Relaxed surfaces of Pb3La2Sn3S12 (Pmc21)

Miller indices refer to the conventional cell with roughly a = 4.0 Å, b = 20.7 Å, c = 11.8 Å. A slab's termination, or an adsorbate's site, needn't be the most stable one. Unless it was free, the lattice is the bulk crystal's, which may come from another functional.

A (010) slab (4 La, 6 Pb, 24 S and 6 Sn atoms), relaxed in r2SCAN+rVV10:
40
Lattice="3.9742 0 0 0 11.6337 0 0 0 35.3124" pbc="T T F"
S 0 3.251 7.828
S 1.987 11.54 7.9
Sn 1.987 2.122 9.039
La 0 10.326 9.524
Pb 0 5.602 9.618
S 1.987 8.178 9.875
S 0 1.248 10.65
S 1.987 4.066 10.771
Sn 1.987 8.121 12.426
S 0 9.876 12.397
S 0 6.445 12.594
Pb 0 3.119 12.775
S 1.987 1.108 14.018
S 1.987 4.498 14.728
S 1.987 8.378 14.974
Pb 0 10.667 15.122
La 0 6.323 15.862
Sn 1.987 2.374 16.116
S 1.987 0.17 17.341
S 0 3.128 17.4
S 0 8.944 17.913
S 1.987 5.987 17.971
Sn 1.987 8.191 19.196
La 0 0.506 19.45
Pb 0 4.851 20.19
S 1.987 2.561 20.338
S 1.987 10.315 20.585
S 1.987 6.925 21.294
Pb 0 8.936 22.538
S 0 0.628 22.718
Sn 1.987 2.304 22.886
S 0 4.059 22.915
S 1.987 9.883 24.541
S 0 7.065 24.663
S 1.987 2.361 25.437
Pb 0 11.419 25.694
La 0 4.509 25.789
Sn 1.987 7.939 26.273
S 1.987 5.723 27.412
S 0 9.067 27.484

A (102) slab (16 La, 24 Pb, 96 S and 24 Sn atoms), relaxed in r2SCAN+rVV10 with the first 64 atoms held:
160
Lattice="14.0898 0 0 0 20.5938 0 0 0 28.0599" pbc="T T F"
S 12.591 5.055 11.751
S 2.047 6.629 11.766
S 9.092 13.965 11.766
S 5.546 15.539 11.751
La 12.861 2.182 11.935
La 5.817 18.412 11.935
Sn 2.863 1.865 12.324
Pb 13.364 7.733 12.279
Pb 6.319 12.861 12.279
Sn 9.908 18.729 12.324
S 10.03 2.621 12.408
Sn 10.02 5.169 12.401
Sn 2.975 15.425 12.401
S 2.985 17.973 12.408
Sn 3.074 8.725 12.468
Sn 10.119 11.869 12.468
S 10.295 7.677 12.589
S 3.25 12.917 12.589
Pb 6.981 1.817 12.731
Pb 14.026 18.777 12.731
S 7.535 5.341 13.11
La 7.479 8.526 13.071
La 0.434 12.068 13.071
S 0.49 15.253 13.11
S 0.977 3.307 13.442
S 8.022 17.287 13.442
S 4.572 3.292 13.491
S 11.617 17.302 13.491
S 4.843 7.351 13.677
S 11.888 13.243 13.677
S 12.921 0.567 14.383
S 5.876 20.027 14.383
S 2.537 0.461 14.508
S 2.589 10.001 14.544
S 13.107 9.967 14.51
S 6.062 10.627 14.51
S 9.634 10.593 14.544
S 9.582 20.133 14.508
Pb 2.784 5.346 14.677
Pb 9.829 15.248 14.677
S 10.349 5.055 15.032
S 13.895 6.629 15.048
S 6.85 13.965 15.048
S 3.304 15.539 15.032
La 10.62 2.182 15.217
La 3.575 18.412 15.217
Sn 0.621 1.865 15.606
Pb 11.122 7.733 15.56
Pb 4.077 12.861 15.56
Sn 7.666 18.729 15.606
S 7.788 2.621 15.689
Sn 7.778 5.169 15.682
Sn 0.832 8.725 15.75
Sn 7.877 11.869 15.75
Sn 0.733 15.425 15.682
S 0.743 17.973 15.689
S 8.053 7.677 15.87
S 1.008 12.917 15.87
Pb 4.739 1.817 16.012
Pb 11.784 18.777 16.012
S 5.293 5.341 16.391
La 5.237 8.526 16.352
La 12.282 12.068 16.352
S 12.338 15.253 16.391
S 3.388 0.847 7.748
S 10.433 19.746 7.748
S 7.171 0.379 7.769
S 0.176 5.05 7.837
S 7.221 15.544 7.837
S 0.126 20.215 7.769
S 7.419 9.517 7.909
S 3.549 9.997 7.893
S 10.594 10.597 7.893
S 0.374 11.077 7.909
Pb 7.071 5.583 8.366
Pb 0.026 15.011 8.366
La 0.971 2.391 8.506
S 4.477 6.566 8.527
S 11.522 14.028 8.527
La 8.016 18.203 8.506
Pb 1.2 8.529 8.681
Pb 8.245 12.065 8.681
Sn 5.353 1.344 9.02
Sn 5.371 8.812 9.018
Sn 12.416 11.782 9.018
Sn 12.398 19.25 9.02
S 12.288 2.547 9.218
S 5.243 18.047 9.218
Pb 9.368 1.316 9.31
Sn 12.366 5.187 9.29
Sn 5.321 15.407 9.29
Pb 2.324 19.277 9.31
S 12.556 7.712 9.464
S 5.511 12.882 9.464
S 9.867 5.399 9.682
La 9.825 8.554 9.726
La 2.78 12.04 9.726
S 2.823 15.195 9.682
S 6.534 3.284 9.922
S 13.578 17.31 9.922
S 2.729 3.449 10.401
S 9.774 17.145 10.401
S 7.207 7.25 10.456
S 0.162 13.344 10.456
S 1.091 0.543 11.053
S 8.136 20.051 11.053
Pb 4.612 5.376 11.157
S 1.289 9.978 11.211
S 8.334 10.616 11.211
Pb 11.657 15.217 11.157
S 4.759 0.441 11.255
S 4.902 9.905 11.264
S 11.947 10.689 11.264
S 11.804 20.153 11.255
S 12.835 3.387 16.631
S 5.79 17.207 16.631
S 2.281 3.301 16.85
S 9.326 17.293 16.85
S 2.64 7.367 16.934
S 9.685 13.226 16.934
S 10.67 0.527 17.549
S 3.625 20.067 17.549
S 0.426 9.95 17.849
S 7.471 10.644 17.849
S 0.248 0.501 17.933
S 7.293 20.093 17.933
S 8.472 4.999 18.102
Pb 0.266 5.244 18.079
Pb 7.311 15.35 18.079
S 1.427 15.595 18.102
S 11.711 6.706 18.255
S 4.666 13.888 18.255
S 10.958 10.185 18.533
S 3.913 10.409 18.533
La 8.365 2.19 18.597
Pb 8.677 7.592 18.618
Pb 1.632 13.002 18.618
La 1.321 18.404 18.597
Sn 12.355 2.019 18.736
Sn 5.31 18.575 18.736
Sn 5.197 5.099 18.825
Sn 12.242 15.494 18.825
Sn 12.772 8.675 19.085
Sn 5.727 11.918 19.085
S 5.648 2.812 19.315
S 5.753 7.438 19.271
S 12.798 13.155 19.271
S 12.693 17.782 19.315
Pb 2.253 2.207 19.359
Pb 9.298 18.387 19.359
La 2.653 8.049 19.589
La 9.698 12.545 19.589
S 2.982 5.234 19.85
S 10.027 15.36 19.85
S 14.001 3.371 20.05
S 6.956 17.223 20.05
S 10.579 2.565 20.262
S 3.534 18.029 20.262
S 0.09 8.12 20.894
S 7.135 12.474 20.894

A (001) slab (4 La, 6 Pb, 24 S and 6 Sn atoms), relaxed in r2SCAN+rVV10 with the first 13 atoms held:
40
Lattice="3.9742 0 0 0 20.5938 0 0 0 27.0493" pbc="T T F"
S 0 5.055 11.655
S 1.987 17.302 11.832
La 0 2.182 11.982
S 1.987 13.243 12.161
Pb 0 7.733 12.591
S 1.987 0.567 13.412
Pb 0 18.777 13.392
S 1.987 9.967 13.637
La 0 12.068 13.995
S 0 15.253 14.064
S 1.987 6.629 14.591
S 0 3.307 14.653
Sn 1.987 1.865 15.58
S 1.987 10.406 7.819
S 0 5.639 8.251
La 0 8.585 8.583
S 0 17.462 8.591
S 1.987 13.997 8.781
Sn 1.987 18.603 9.818
Sn 1.987 5.116 9.89
Sn 1.987 11.882 9.906
S 1.987 2.648 9.956
S 1.987 7.705 10.462
Pb 0 15.15 10.539
S 0 20.148 10.582
S 0 10.675 10.823
Sn 1.987 15.615 15.647
S 1.987 18.058 15.764
Sn 1.987 8.755 15.896
S 1.987 13.045 16.137
S 0 0.385 16.521
S 0 10.205 16.518
Pb 0 5.661 16.722
S 0 15.554 17.595
S 1.987 3.141 17.755
S 1.987 7.393 17.92
La 0 18.458 17.929
Pb 0 12.828 17.983
Pb 0 1.536 18.985
S 1.987 19.728 19.345

A (120) slab (12 La, 18 Pb, 72 S and 18 Sn atoms), relaxed in r2SCAN+rVV10 with the first 50 atoms held:
120
Lattice="11.6337 0 0 0 22.0745 0 0 0 28.6241" pbc="T T F"
S 0.167 10.014 12.34
S 5.759 20.83 12.254
S 9.819 4.716 12.425
S 0.594 15.661 12.389
Pb 9.189 15.656 12.387
Pb 3.372 4.988 12.529
S 6.411 4.983 12.528
S 4.002 15.927 12.492
S 5.984 10.629 12.577
S 11.576 21.888 12.662
Sn 8.182 11.788 13.024
Sn 2.11 1.024 13.13
S 7 17.558 13.121
S 8.075 1.729 13.402
Pb 10.754 7.214 13.389
S 2.579 12.766 13.402
S 10.325 13.07 13.519
La 4.329 18.608 13.526
S 4.179 2.356 13.644
La 6.342 7.954 13.674
Pb 11.556 18.948 13.658
S 6.938 13.744 13.779
S 8.889 20.214 14.146
S 3.136 9.33 14.206
Sn 8.063 4.107 14.319
Sn 2.246 15.106 14.305
S 8.953 9.882 14.419
S 3.072 21.073 14.478
S 1.121 5.469 14.845
La 0.525 11.258 14.95
Pb 5.739 0.264 14.966
S 9.996 16.857 14.98
La 10.146 0.605 15.098
S 4.508 6.142 15.105
S 8.396 6.447 15.223
Pb 4.937 11.998 15.235
S 2.258 17.483 15.222
S 1.183 1.654 15.503
Sn 7.927 18.188 15.494
Sn 2.366 7.424 15.6
S 0.167 8.583 16.047
S 5.759 19.399 15.962
S 9.819 3.285 16.132
S 0.594 14.23 16.096
Pb 9.189 14.225 16.095
Pb 3.372 3.557 16.237
S 6.411 3.552 16.235
S 4.002 14.496 16.199
S 5.984 9.198 16.285
S 11.576 20.457 16.37
S 6.585 11.844 8.187
Pb 4.772 14.972 8.218
S 0.16 1.913 8.688
S 3.489 17.353 8.736
S 6.613 6.764 8.782
Pb 3.898 6.522 9.05
Sn 8.111 13.184 9.449
S 10.254 14.22 9.478
S 8.018 3.45 9.582
S 4.017 3.831 9.701
S 2.534 14.212 9.68
S 6.764 18.635 9.748
La 4.451 19.916 9.799
Sn 2.057 2.43 9.936
La 6.576 9.509 9.966
S 6.649 14.96 10.215
Pb 11.214 20.628 10.154
S 2.951 10.784 10.293
S 8.774 21.72 10.478
S 3.169 0.414 10.747
Sn 7.895 5.616 10.675
S 8.959 11.217 10.766
Sn 2.386 16.503 10.788
La 10.075 2.149 11.072
La 0.475 12.607 11.131
S 1.339 6.842 11.296
S 4.618 7.735 11.332
S 10.094 18.414 11.257
Pb 6.032 2.058 11.375
S 8.483 7.864 11.488
Pb 4.6 13.046 11.459
S 2.284 18.953 11.47
Sn 7.895 19.593 11.727
Sn 2.356 8.985 11.819
S 1.096 3.12 12.083
S 6.912 16.092 16.541
Sn 8.173 10.228 16.806
Sn 2.078 21.694 16.898
S 2.667 11.349 17.136
S 8.1 0.259 17.154
Pb 10.417 6.167 17.166
Pb 0.215 17.154 17.249
S 10.435 11.478 17.292
S 7.156 12.37 17.328
S 4.277 0.798 17.367
La 6.292 6.606 17.493
La 4.258 17.063 17.552
Sn 8.203 2.71 17.836
S 3.142 7.996 17.858
Sn 2.078 13.597 17.949
S 8.986 18.798 17.877
S 2.957 19.567 18.146
S 8.768 8.428 18.332
S 0.833 4.253 18.41
Pb 5.397 20.659 18.47
La 0.759 9.703 18.658
Sn 7.874 16.783 18.688
La 10.267 21.371 18.825
S 0.947 0.578 18.877
S 8.351 5 18.944
S 9.834 15.381 18.923
S 2.201 15.762 19.042
S 4.437 4.992 19.147
Sn 2.294 6.028 19.175
Pb 9.715 12.69 19.574
S 0.796 12.449 19.842
S 9.305 1.86 19.888
S 5.977 17.299 19.936
Pb 10.589 4.24 20.406
S 0.768 7.368 20.437
